Relaxed structures from a DFT study of iPrOH adsorbed on bare θ-TaN(0001), ending in Ta

They can include metastable forms and reference structures, such as a clean host or a free molecule. Learned potentials proposed many of the starting structures, and made any amorphous part.

A slab (C3H8N36OTa48), relaxed in r2SCAN+rVV10 with the first 36 atoms held:
96
Lattice="10.1499 0 0 -5.0749 8.79 0 0 0 30" pbc="T T F"
Ta 0 0 5
Ta 5.075 0 5
Ta 2.537 1.465 5
Ta 7.612 1.465 5
Ta 0 2.93 5
Ta 5.075 2.93 5
Ta -2.537 4.395 5
Ta 2.537 4.395 5
Ta 0 5.86 5
Ta 5.075 5.86 5
Ta -2.537 7.325 5
Ta 2.537 7.325 5
N 3.383 0 6.44
N 8.458 0 6.44
N 0.846 1.465 6.44
N 5.921 1.465 6.44
N -1.692 2.93 6.44
N 3.383 2.93 6.44
N 0.846 4.395 6.44
N 5.921 4.395 6.44
N -1.692 5.86 6.44
N 3.383 5.86 6.44
N -4.229 7.325 6.44
N 0.846 7.325 6.44
Ta 0 0 7.88
Ta 5.075 0 7.88
Ta 2.537 1.465 7.88
Ta 7.612 1.465 7.88
Ta 0 2.93 7.88
Ta 5.075 2.93 7.88
Ta -2.537 4.395 7.88
Ta 2.537 4.395 7.88
Ta 0 5.86 7.88
Ta 5.075 5.86 7.88
Ta -2.537 7.325 7.88
Ta 2.537 7.325 7.88
N 3.383 -0.001 9.322
N 8.458 -0.001 9.322
N 0.844 1.465 9.322
N 5.92 1.464 9.321
N -1.694 2.932 9.325
N 3.382 2.93 9.322
N 0.845 4.394 9.322
N 5.923 4.394 9.325
N -1.693 5.857 9.325
N 3.384 5.859 9.322
N 0.845 7.324 9.322
N 5.92 7.324 9.322
Ta 0 0.001 10.768
Ta 2.537 1.466 10.765
Ta 7.612 1.467 10.768
Ta -0.002 2.933 10.77
Ta 5.077 2.93 10.768
Ta -2.538 4.395 10.782
Ta 2.538 4.396 10.768
Ta -0.001 5.858 10.769
Ta 5.079 5.86 10.771
Ta -2.538 7.323 10.769
Ta 2.538 7.325 10.765
Ta -0.001 8.789 10.766
N 0.843 1.469 12.177
N 5.919 1.461 12.173
N 3.383 2.928 12.173
N 8.452 2.935 12.189
N 0.847 4.394 12.178
N 5.928 4.392 12.189
N -1.695 5.854 12.194
N 3.389 5.859 12.177
N 0.846 7.323 12.173
N 5.919 7.326 12.178
N -1.694 8.789 12.173
N 3.382 8.789 12.173
Ta 10.145 0.003 13.646
Ta 7.611 1.442 13.635
Ta 2.531 1.464 13.64
Ta 0.005 2.913 13.64
Ta 5.054 2.916 13.635
Ta 2.542 4.391 13.647
Ta 0.018 5.884 13.632
Ta 5.055 5.856 13.641
Ta 2.541 7.32 13.64
Ta -2.525 7.353 13.633
Ta -0.002 8.786 13.644
Ta 7.609 4.389 13.75
O -2.486 4.53 15.904
H -1.997 5.303 16.223
H 6.694 2.859 16.475
C 7.19 3.677 17.007
H -1.086 2.626 17.102
H 5.372 4.81 17.199
C -1.76 3.168 17.768
C 6.196 4.464 17.826
H -1.212 3.994 18.231
H 6.674 5.33 18.294
H 8.064 2.491 18.56
H 5.789 3.833 18.617

A slab (C3H8N36OTa48), relaxed in r2SCAN+rVV10 with the first 36 atoms held:
96
Lattice="10.1499 0 0 -5.0749 8.79 0 0 0 30" pbc="T T F"
Ta 0 0 5
Ta 5.075 0 5
Ta 2.537 1.465 5
Ta 7.612 1.465 5
Ta 0 2.93 5
Ta 5.075 2.93 5
Ta -2.537 4.395 5
Ta 2.537 4.395 5
Ta 0 5.86 5
Ta 5.075 5.86 5
Ta -2.537 7.325 5
Ta 2.537 7.325 5
N 3.383 0 6.44
N 8.458 0 6.44
N 0.846 1.465 6.44
N 5.921 1.465 6.44
N -1.692 2.93 6.44
N 3.383 2.93 6.44
N 0.846 4.395 6.44
N 5.921 4.395 6.44
N -1.692 5.86 6.44
N 3.383 5.86 6.44
N -4.229 7.325 6.44
N 0.846 7.325 6.44
Ta 0 0 7.88
Ta 5.075 0 7.88
Ta 2.537 1.465 7.88
Ta 7.612 1.465 7.88
Ta 0 2.93 7.88
Ta 5.075 2.93 7.88
Ta -2.537 4.395 7.88
Ta 2.537 4.395 7.88
Ta 0 5.86 7.88
Ta 5.075 5.86 7.88
Ta -2.537 7.325 7.88
Ta 2.537 7.325 7.88
N 3.383 -0.001 9.322
N 0.845 1.465 9.322
N 5.92 1.464 9.322
N -1.693 2.932 9.325
N 3.383 2.93 9.322
N 0.845 4.394 9.322
N 5.923 4.394 9.325
N -1.694 5.857 9.325
N 3.383 5.859 9.322
N -4.229 7.324 9.321
N 0.845 7.324 9.322
N 3.383 8.789 9.321
Ta 0 0.001 10.767
Ta 5.075 -0.001 10.767
Ta 2.538 1.466 10.766
Ta 7.612 1.466 10.768
Ta -0.002 2.933 10.771
Ta 5.078 2.93 10.77
Ta -2.537 4.394 10.782
Ta 2.538 4.395 10.768
Ta -0.002 5.857 10.77
Ta 5.077 5.86 10.769
Ta -2.538 7.324 10.768
Ta 2.537 7.324 10.765
N 3.383 0.002 12.173
N 0.843 1.468 12.175
N 5.919 1.462 12.176
N 3.387 2.928 12.176
N 8.454 2.932 12.194
N 0.848 4.394 12.18
N 5.929 4.394 12.189
N -1.697 5.854 12.19
N 3.385 5.858 12.175
N -4.231 7.327 12.174
N 0.843 7.318 12.175
N 3.382 8.785 12.172
Ta 7.619 1.43 13.631
Ta 2.537 1.468 13.641
Ta 0.015 2.898 13.639
Ta 5.066 2.929 13.64
Ta 2.545 4.391 13.646
Ta 0.01 5.88 13.636
Ta 5.064 5.864 13.638
Ta 2.531 7.315 13.64
Ta -2.54 7.354 13.632
Ta -0.004 8.788 13.645
Ta 5.065 8.788 13.646
Ta -2.538 4.403 13.747
O -2.285 4.338 15.898
H 7.986 3.439 16.236
H -2.662 6.242 16.446
C -2.447 5.316 16.988
H -0.333 5.713 17.052
H 5.62 4.828 17.209
C -1.138 5.423 17.73
C 6.517 4.908 17.827
H -0.875 4.472 18.201
H 6.695 3.946 18.316
H -1.22 6.18 18.512
H 6.341 5.654 18.603

A slab (C3H8N36OTa48), relaxed in r2SCAN+rVV10 with the first 36 atoms held:
96
Lattice="10.1499 0 0 -5.0749 8.79 0 0 0 30" pbc="T T F"
Ta 0 0 5
Ta 5.075 0 5
Ta 2.537 1.465 5
Ta 7.612 1.465 5
Ta 0 2.93 5
Ta 5.075 2.93 5
Ta -2.537 4.395 5
Ta 2.537 4.395 5
Ta 0 5.86 5
Ta 5.075 5.86 5
Ta -2.537 7.325 5
Ta 2.537 7.325 5
N 3.383 0 6.44
N 8.458 0 6.44
N 0.846 1.465 6.44
N 5.921 1.465 6.44
N -1.692 2.93 6.44
N 3.383 2.93 6.44
N 0.846 4.395 6.44
N 5.921 4.395 6.44
N -1.692 5.86 6.44
N 3.383 5.86 6.44
N -4.229 7.325 6.44
N 0.846 7.325 6.44
Ta 0 0 7.88
Ta 5.075 0 7.88
Ta 2.537 1.465 7.88
Ta 7.612 1.465 7.88
Ta 0 2.93 7.88
Ta 5.075 2.93 7.88
Ta -2.537 4.395 7.88
Ta 2.537 4.395 7.88
Ta 0 5.86 7.88
Ta 5.075 5.86 7.88
Ta -2.537 7.325 7.88
Ta 2.537 7.325 7.88
N 3.383 -0.001 9.321
N 8.458 -0.001 9.322
N 0.844 1.465 9.322
N 5.92 1.464 9.321
N 3.383 2.93 9.322
N 8.456 2.931 9.325
N 0.845 4.394 9.322
N 5.924 4.394 9.325
N -1.694 5.856 9.325
N 3.384 5.859 9.322
N 0.845 7.324 9.322
N 5.92 7.324 9.322
Ta 0 0.001 10.768
Ta 2.537 1.466 10.765
Ta 7.611 1.466 10.77
Ta -0.002 2.933 10.771
Ta 5.077 2.93 10.768
Ta -2.537 4.394 10.783
Ta 2.538 4.396 10.767
Ta -0.002 5.857 10.77
Ta 5.078 5.86 10.77
Ta -2.538 7.323 10.768
Ta 2.538 7.324 10.765
Ta -0.001 8.789 10.765
N 3.382 0.001 12.171
N 0.843 1.47 12.176
N 5.919 1.461 12.174
N 3.385 2.928 12.173
N 8.452 2.933 12.191
N 0.848 4.393 12.178
N 5.93 4.393 12.19
N -1.696 5.853 12.195
N 3.388 5.859 12.176
N 0.844 7.32 12.172
N 5.918 7.325 12.176
N 3.38 8.789 12.174
Ta 10.144 -0.001 13.645
Ta 7.609 1.434 13.643
Ta 2.53 1.467 13.639
Ta 0.012 2.909 13.641
Ta 5.058 2.92 13.635
Ta 2.544 4.396 13.644
Ta 0.017 5.889 13.634
Ta 5.064 5.854 13.638
Ta 2.538 7.317 13.639
Ta -2.527 7.353 13.63
Ta -0.009 8.786 13.642
Ta 7.611 4.38 13.752
O -2.256 4.505 15.927
H -2.03 5.446 16.032
H 6.827 2.038 16.379
H 5.334 4.076 16.765
H 8.541 2.107 16.857
C 7.533 2.429 17.122
C 7.434 3.928 17.211
C 6.043 4.434 17.517
H 6.007 5.525 17.527
H -1.997 4.306 17.944
H 7.267 1.993 18.087
H 5.727 4.068 18.496

A slab (C3H8N36OTa48), relaxed in r2SCAN+rVV10 with the first 36 atoms held:
96
Lattice="10.1499 0 0 -5.0749 8.79 0 0 0 30" pbc="T T F"
Ta 0 0 5
Ta 5.075 0 5
Ta 2.537 1.465 5
Ta 7.612 1.465 5
Ta 0 2.93 5
Ta 5.075 2.93 5
Ta -2.537 4.395 5
Ta 2.537 4.395 5
Ta 0 5.86 5
Ta 5.075 5.86 5
Ta -2.537 7.325 5
Ta 2.537 7.325 5
N 3.383 0 6.44
N 8.458 0 6.44
N 0.846 1.465 6.44
N 5.921 1.465 6.44
N -1.692 2.93 6.44
N 3.383 2.93 6.44
N 0.846 4.395 6.44
N 5.921 4.395 6.44
N -1.692 5.86 6.44
N 3.383 5.86 6.44
N -4.229 7.325 6.44
N 0.846 7.325 6.44
Ta 0 0 7.88
Ta 5.075 0 7.88
Ta 2.537 1.465 7.88
Ta 7.612 1.465 7.88
Ta 0 2.93 7.88
Ta 5.075 2.93 7.88
Ta -2.537 4.395 7.88
Ta 2.537 4.395 7.88
Ta 0 5.86 7.88
Ta 5.075 5.86 7.88
Ta -2.537 7.325 7.88
Ta 2.537 7.325 7.88
N 8.457 0.001 9.321
N 0.847 1.465 9.323
N 5.919 1.466 9.325
N 3.386 2.929 9.324
N 8.456 2.931 9.326
N 0.847 4.394 9.323
N 5.922 4.392 9.329
N -1.694 5.857 9.324
N 3.384 5.859 9.321
N 0.844 7.324 9.323
N 5.92 7.323 9.321
N -1.693 8.788 9.323
Ta 0 0.002 10.763
Ta 5.073 -0.001 10.767
Ta 2.539 1.464 10.768
Ta 7.611 1.467 10.771
Ta 0.001 2.931 10.767
Ta 5.075 2.93 10.779
Ta -2.538 4.395 10.779
Ta 2.543 4.395 10.768
Ta 0 5.858 10.768
Ta 5.074 5.861 10.768
Ta -2.541 7.32 10.767
Ta 2.536 7.326 10.763
N 0.847 1.468 12.178
N 5.915 1.462 12.19
N -1.688 2.932 12.191
N 3.383 2.924 12.19
N 0.852 4.394 12.178
N 5.917 4.397 12.215
N -1.689 5.856 12.189
N 3.378 5.869 12.173
N 0.841 7.324 12.178
N 5.913 7.333 12.174
N -1.696 8.783 12.179
N 3.389 8.778 12.168
Ta 10.146 0.002 13.637
Ta 7.632 1.423 13.637
Ta 2.551 1.475 13.647
Ta 0.016 2.925 13.64
Ta 2.508 4.393 13.637
Ta -0.017 5.852 13.647
Ta 5.043 5.911 13.645
Ta -2.523 7.346 13.635
Ta 2.535 7.327 13.636
Ta -0.005 8.777 13.64
Ta 5.061 2.913 13.663
Ta -2.516 4.394 13.663
H 6.882 2.765 14.655
O 5.81 4.559 15.023
C 5.849 4.468 16.514
H 3.844 3.672 16.603
H -2.44 5.563 16.634
H 6.325 3.501 16.698
H 3.95 5.433 16.827
H 6.251 6.561 16.814
C 4.437 4.479 17.042
C 6.7 5.593 17.051
H 4.463 4.335 18.124
H 6.77 5.495 18.136

A slab (C3H8N36OTa48), relaxed in r2SCAN+rVV10 with the first 36 atoms held:
96
Lattice="10.1499 0 0 -5.0749 8.79 0 0 0 30" pbc="T T F"
Ta 0 0 5
Ta 5.075 0 5
Ta 2.537 1.465 5
Ta 7.612 1.465 5
Ta 0 2.93 5
Ta 5.075 2.93 5
Ta -2.537 4.395 5
Ta 2.537 4.395 5
Ta 0 5.86 5
Ta 5.075 5.86 5
Ta -2.537 7.325 5
Ta 2.537 7.325 5
N 3.383 0 6.44
N 8.458 0 6.44
N 0.846 1.465 6.44
N 5.921 1.465 6.44
N -1.692 2.93 6.44
N 3.383 2.93 6.44
N 0.846 4.395 6.44
N 5.921 4.395 6.44
N -1.692 5.86 6.44
N 3.383 5.86 6.44
N -4.229 7.325 6.44
N 0.846 7.325 6.44
Ta 0 0 7.88
Ta 5.075 0 7.88
Ta 2.537 1.465 7.88
Ta 7.612 1.465 7.88
Ta 0 2.93 7.88
Ta 5.075 2.93 7.88
Ta -2.537 4.395 7.88
Ta 2.537 4.395 7.88
Ta 0 5.86 7.88
Ta 5.075 5.86 7.88
Ta -2.537 7.325 7.88
Ta 2.537 7.325 7.88
N 0.844 1.465 9.322
N 5.919 1.463 9.323
N 3.382 2.929 9.323
N 8.457 2.931 9.323
N 0.844 4.395 9.323
N 5.921 4.395 9.322
N -1.692 5.859 9.327
N 3.385 5.86 9.324
N -4.229 7.324 9.323
N 0.845 7.323 9.322
N -1.693 8.788 9.322
N 3.383 8.789 9.324
Ta -0.001 0.002 10.768
Ta 2.535 1.466 10.767
Ta 7.611 1.463 10.767
Ta -0.002 2.933 10.769
Ta 5.074 2.928 10.766
Ta 2.54 4.396 10.767
Ta 7.612 4.394 10.773
Ta 0.002 5.86 10.772
Ta 5.079 5.859 10.77
Ta -2.539 7.326 10.772
Ta 2.539 7.324 10.768
Ta -0.003 8.787 10.768
N 3.378 0.003 12.179
N 8.457 -0.001 12.184
N 0.843 1.467 12.182
N 5.917 1.463 12.176
N 3.381 2.927 12.18
N 8.452 2.927 12.182
N 0.851 4.394 12.181
N 5.918 4.385 12.183
N -1.688 5.857 12.208
N 3.386 5.857 12.18
N -4.229 7.331 12.182
N 0.85 7.324 12.182
Ta 5.099 0.032 13.638
Ta 2.535 1.447 13.644
Ta 7.61 1.487 13.644
Ta 0.011 2.892 13.639
Ta 5.076 2.945 13.641
Ta 2.518 4.377 13.643
Ta 7.595 4.38 13.648
Ta 0.038 5.867 13.644
Ta 5.043 5.856 13.64
Ta 2.529 7.322 13.645
Ta -2.542 7.354 13.648
Ta 5.076 8.776 13.646
H 4.214 7.326 14.708
O -1.675 5.876 14.982
C -1.586 5.775 16.477
H 6.844 4.47 16.603
H -0.875 4.957 16.629
H -0.07 7.31 16.596
H 6.479 6.197 16.802
H -1.732 7.897 16.815
C -2.943 5.412 17.023
C -1.046 7.072 17.025
H -2.869 5.3 18.106
H -0.934 6.978 18.107

A slab (C3H8N36OTa48), relaxed in r2SCAN+rVV10 with the first 36 atoms held:
96
Lattice="10.1499 0 0 -5.0749 8.79 0 0 0 30" pbc="T T F"
Ta 0 0 5
Ta 5.075 0 5
Ta 2.537 1.465 5
Ta 7.612 1.465 5
Ta 0 2.93 5
Ta 5.075 2.93 5
Ta -2.537 4.395 5
Ta 2.537 4.395 5
Ta 0 5.86 5
Ta 5.075 5.86 5
Ta -2.537 7.325 5
Ta 2.537 7.325 5
N 3.383 0 6.44
N 8.458 0 6.44
N 0.846 1.465 6.44
N 5.921 1.465 6.44
N -1.692 2.93 6.44
N 3.383 2.93 6.44
N 0.846 4.395 6.44
N 5.921 4.395 6.44
N -1.692 5.86 6.44
N 3.383 5.86 6.44
N -4.229 7.325 6.44
N 0.846 7.325 6.44
Ta 0 0 7.88
Ta 5.075 0 7.88
Ta 2.537 1.465 7.88
Ta 7.612 1.465 7.88
Ta 0 2.93 7.88
Ta 5.075 2.93 7.88
Ta -2.537 4.395 7.88
Ta 2.537 4.395 7.88
Ta 0 5.86 7.88
Ta 5.075 5.86 7.88
Ta -2.537 7.325 7.88
Ta 2.537 7.325 7.88
N 8.457 0 9.324
N 0.845 1.466 9.324
N 5.919 1.463 9.324
N 3.383 2.929 9.324
N 8.457 2.931 9.324
N 0.845 4.396 9.323
N 5.922 4.394 9.325
N -1.692 5.859 9.328
N 3.385 5.86 9.323
N -4.228 7.324 9.323
N 0.844 7.323 9.324
N -1.694 8.787 9.324
Ta -0.002 0.003 10.766
Ta 2.535 1.465 10.767
Ta 7.61 1.465 10.767
Ta -0.001 2.934 10.768
Ta 5.075 2.928 10.768
Ta 2.541 4.396 10.766
Ta 7.612 4.394 10.775
Ta 0.003 5.859 10.772
Ta 5.079 5.86 10.769
Ta -2.539 7.326 10.772
Ta 2.538 7.325 10.767
Ta -0.003 8.785 10.769
N 3.377 0.003 12.182
N 8.456 0.002 12.182
N 0.842 1.467 12.179
N 5.918 1.457 12.18
N 3.379 2.924 12.182
N 8.457 2.925 12.185
N 0.856 4.394 12.18
N 5.92 4.388 12.191
N -1.687 5.86 12.21
N 3.383 5.863 12.178
N -4.235 7.335 12.18
N 0.852 7.321 12.182
Ta 5.091 0.031 13.641
Ta 2.548 1.455 13.648
Ta 7.623 1.468 13.644
Ta 0.014 2.901 13.638
Ta 5.064 2.918 13.637
Ta 2.521 4.39 13.643
Ta 5.028 5.883 13.632
Ta 2.53 7.323 13.647
Ta -2.554 7.352 13.647
Ta 5.074 8.775 13.644
Ta -2.524 4.375 13.65
Ta 0.027 5.856 13.65
H 5.908 4.392 14.725
O -1.684 5.873 14.992
C -1.63 6.022 16.484
H 0.38 5.237 16.612
H -3.736 6.496 16.582
H -1.297 7.056 16.615
H -0.902 4.025 16.82
H 6.805 4.794 16.932
C -0.611 5.058 17.035
C -3.012 5.827 17.054
H -0.554 5.186 18.118
H -2.983 6.054 18.122

A slab (C3H8N36OTa48), relaxed in rev-vdW-DF2 with the first 36 atoms held:
96
Lattice="10.1844 0 0 -5.0922 8.8199 0 0 0 30.102" pbc="T T F"
Ta 0 0 5.017
Ta 5.092 0 5.017
Ta 2.546 1.47 5.017
Ta 7.638 1.47 5.017
Ta 0 2.94 5.017
Ta 5.092 2.94 5.017
Ta -2.546 4.41 5.017
Ta 2.546 4.41 5.017
Ta 0 5.88 5.017
Ta 5.092 5.88 5.017
Ta -2.546 7.35 5.017
Ta 2.546 7.35 5.017
N 3.394 0 6.462
N 8.487 0 6.462
N 0.849 1.47 6.462
N 5.941 1.47 6.462
N -1.698 2.94 6.462
N 3.395 2.94 6.462
N 0.849 4.41 6.462
N 5.941 4.41 6.462
N -1.698 5.88 6.462
N 3.394 5.88 6.462
N -4.243 7.35 6.462
N 0.849 7.35 6.462
Ta 0 0 7.907
Ta 5.092 0 7.907
Ta 2.546 1.47 7.907
Ta 7.638 1.47 7.907
Ta 0 2.94 7.907
Ta 5.092 2.94 7.907
Ta -2.546 4.41 7.907
Ta 2.546 4.41 7.907
Ta 0 5.88 7.907
Ta 5.092 5.88 7.907
Ta -2.546 7.35 7.907
Ta 2.546 7.35 7.907
N 3.395 0 9.354
N 8.487 -0.001 9.354
N 0.848 1.47 9.354
N 5.94 1.47 9.354
N -1.699 2.941 9.357
N 3.395 2.94 9.354
N 0.848 4.41 9.354
N 5.943 4.41 9.356
N -1.699 5.877 9.356
N 3.394 5.879 9.354
N -4.244 7.349 9.353
N 0.848 7.349 9.354
Ta 0 0 10.803
Ta 5.092 0 10.804
Ta 2.546 1.471 10.802
Ta 7.638 1.472 10.805
Ta -0.002 2.942 10.807
Ta 5.095 2.941 10.806
Ta -2.546 4.41 10.815
Ta 2.546 4.41 10.804
Ta -0.003 5.878 10.806
Ta 5.094 5.88 10.805
Ta -2.546 7.349 10.804
Ta 2.545 7.349 10.802
N 3.395 0.001 12.216
N 0.847 1.471 12.218
N 5.939 1.469 12.219
N 3.398 2.939 12.218
N 8.482 2.945 12.237
N 0.849 4.409 12.221
N 5.951 4.41 12.23
N -1.704 5.871 12.231
N 3.394 5.878 12.217
N 0.846 7.345 12.219
N 5.939 7.351 12.216
N 3.394 8.816 12.215
Ta 5.089 0 13.688
Ta 7.647 1.442 13.675
Ta 2.547 1.471 13.685
Ta 0.014 2.912 13.68
Ta 5.081 2.94 13.682
Ta 2.55 4.407 13.689
Ta 0.006 5.894 13.679
Ta 5.079 5.886 13.68
Ta 2.54 7.343 13.684
Ta -2.55 7.371 13.677
Ta 5.086 8.817 13.689
Ta -2.551 4.421 13.781
O -2.377 4.302 15.95
H 8.073 3.411 16.261
H -3.04 6.126 16.527
C -2.707 5.22 17.062
H 5.465 4.44 17.209
H -0.665 5.918 17.199
C 6.332 4.629 17.859
C -1.446 5.5 17.852
H 6.63 3.683 18.339
H -1.061 4.582 18.323
H 6.03 5.331 18.65
H -1.661 6.229 18.647

A slab (C3H8N36OTa48), relaxed in vdW-DF2 with the first 36 atoms held:
96
Lattice="10.427 0 0 -5.2135 9.03 0 0 0 30.819" pbc="T T F"
Ta 0 0 5.137
Ta 5.214 0 5.137
Ta 2.606 1.505 5.137
Ta 7.82 1.505 5.137
Ta 0 3.01 5.137
Ta 5.214 3.01 5.137
Ta -2.606 4.515 5.137
Ta 2.606 4.515 5.137
Ta 0 6.02 5.137
Ta 5.213 6.02 5.137
Ta -2.606 7.525 5.137
Ta 2.606 7.525 5.137
N 3.475 0 6.616
N 8.689 0 6.616
N 0.869 1.505 6.616
N 6.083 1.505 6.616
N -1.738 3.01 6.616
N 3.475 3.01 6.616
N 0.869 4.515 6.616
N 6.083 4.515 6.616
N -1.738 6.02 6.616
N 3.475 6.02 6.616
N -4.345 7.525 6.616
N 0.869 7.525 6.616
Ta 0 0 8.095
Ta 5.214 0 8.095
Ta 2.606 1.505 8.095
Ta 7.82 1.505 8.095
Ta 0 3.01 8.095
Ta 5.214 3.01 8.095
Ta -2.606 4.515 8.095
Ta 2.606 4.515 8.095
Ta 0 6.02 8.095
Ta 5.213 6.02 8.095
Ta -2.606 7.525 8.095
Ta 2.606 7.525 8.095
N 3.476 -0.001 9.576
N 8.689 -0.001 9.576
N 0.868 1.504 9.576
N 6.082 1.505 9.576
N -1.74 3.011 9.579
N 3.476 3.01 9.576
N 0.868 4.514 9.576
N 6.085 4.514 9.579
N -1.74 6.017 9.579
N 3.475 6.019 9.576
N -4.345 7.524 9.575
N 0.868 7.524 9.576
Ta 0 0 11.061
Ta 5.213 -0.001 11.062
Ta 2.607 1.505 11.06
Ta 7.819 1.508 11.064
Ta -0.002 3.013 11.065
Ta 5.217 3.01 11.064
Ta -2.607 4.514 11.078
Ta 2.607 4.515 11.062
Ta -0.003 6.017 11.064
Ta 5.216 6.02 11.064
Ta -2.607 7.523 11.063
Ta 2.606 7.524 11.06
N 0.867 1.505 12.498
N 6.08 1.502 12.501
N 3.48 3.007 12.499
N 8.685 3.013 12.521
N 0.87 4.514 12.502
N 6.092 4.514 12.516
N -1.746 6.009 12.516
N 3.475 6.018 12.498
N 0.866 7.518 12.5
N 6.08 7.526 12.498
N -1.739 9.029 12.498
N 3.473 9.028 12.497
Ta 2.609 1.503 14.017
Ta 7.834 1.47 14.008
Ta 0.019 2.977 14.011
Ta 5.191 3.008 14.012
Ta 2.609 4.512 14.023
Ta 0.009 6.035 14.011
Ta 5.192 6.027 14.012
Ta -2.61 7.546 14.01
Ta 2.6 7.519 14.016
Ta -0.003 9.028 14.021
Ta 5.208 9.028 14.023
Ta 7.813 4.526 14.13
O -2.505 4.344 16.369
H 8.32 3.503 16.666
H -3.38 6.062 17.037
C -2.941 5.197 17.536
H 5.584 4.169 17.691
H -0.989 6.127 17.696
C 6.427 4.436 18.329
C -1.703 5.601 18.332
H 6.844 3.523 18.765
H -1.212 4.726 18.766
H 6.06 5.064 19.145
H -1.995 6.267 19.149

A slab (C3H8N36OTa48), relaxed in rev-vdW-DF2 with the first 36 atoms held:
96
Lattice="10.1844 0 0 -5.0922 8.8199 0 0 0 30.102" pbc="T T F"
Ta 0 0 5.017
Ta 5.092 0 5.017
Ta 2.546 1.47 5.017
Ta 7.638 1.47 5.017
Ta 0 2.94 5.017
Ta 5.092 2.94 5.017
Ta -2.546 4.41 5.017
Ta 2.546 4.41 5.017
Ta 0 5.88 5.017
Ta 5.092 5.88 5.017
Ta -2.546 7.35 5.017
Ta 2.546 7.35 5.017
N 3.394 0 6.462
N 8.487 0 6.462
N 0.849 1.47 6.462
N 5.941 1.47 6.462
N -1.698 2.94 6.462
N 3.395 2.94 6.462
N 0.849 4.41 6.462
N 5.941 4.41 6.462
N -1.698 5.88 6.462
N 3.394 5.88 6.462
N -4.243 7.35 6.462
N 0.849 7.35 6.462
Ta 0 0 7.907
Ta 5.092 0 7.907
Ta 2.546 1.47 7.907
Ta 7.638 1.47 7.907
Ta 0 2.94 7.907
Ta 5.092 2.94 7.907
Ta -2.546 4.41 7.907
Ta 2.546 4.41 7.907
Ta 0 5.88 7.907
Ta 5.092 5.88 7.907
Ta -2.546 7.35 7.907
Ta 2.546 7.35 7.907
N 8.487 -0.001 9.356
N 0.847 1.47 9.355
N 5.939 1.468 9.355
N -1.698 2.941 9.355
N 3.394 2.939 9.355
N 0.847 4.41 9.355
N 5.942 4.41 9.354
N -1.697 5.879 9.358
N 3.396 5.88 9.356
N -4.243 7.349 9.355
N 0.849 7.348 9.354
N -1.698 8.818 9.354
Ta -0.001 0.002 10.805
Ta 2.544 1.471 10.803
Ta 7.637 1.469 10.803
Ta -0.002 2.943 10.806
Ta 5.091 2.938 10.802
Ta -2.546 4.409 10.808
Ta 2.548 4.411 10.803
Ta 0.002 5.88 10.807
Ta 5.096 5.88 10.806
Ta 2.548 7.349 10.804
Ta -2.547 7.351 10.807
Ta -0.002 8.816 10.804
N 3.39 0.003 12.223
N 8.486 0 12.227
N 0.847 1.471 12.225
N 5.938 1.469 12.219
N 3.392 2.937 12.223
N 8.482 2.937 12.224
N 0.852 4.409 12.224
N 5.938 4.402 12.225
N -1.693 5.878 12.247
N 3.397 5.877 12.222
N 0.853 7.349 12.225
N -4.243 7.355 12.225
Ta 5.117 0.032 13.681
Ta 2.546 1.452 13.689
Ta 7.637 1.491 13.687
Ta 0.011 2.903 13.683
Ta 5.093 2.955 13.685
Ta 2.527 4.393 13.687
Ta 7.622 4.395 13.687
Ta 0.037 5.886 13.687
Ta 5.06 5.874 13.683
Ta 2.536 7.347 13.688
Ta -2.55 7.377 13.69
Ta 5.095 8.807 13.69
H 4.23 7.35 14.763
O -1.684 5.886 15.037
C -1.625 5.776 16.542
H 6.606 4.83 16.646
H -1.08 4.831 16.698
H 0.172 6.99 16.668
H -3.598 6.604 16.875
H -1.355 7.898 16.867
C -3.034 5.681 17.084
C -0.844 6.948 17.091
H -2.986 5.539 18.174
H -0.763 6.841 18.183
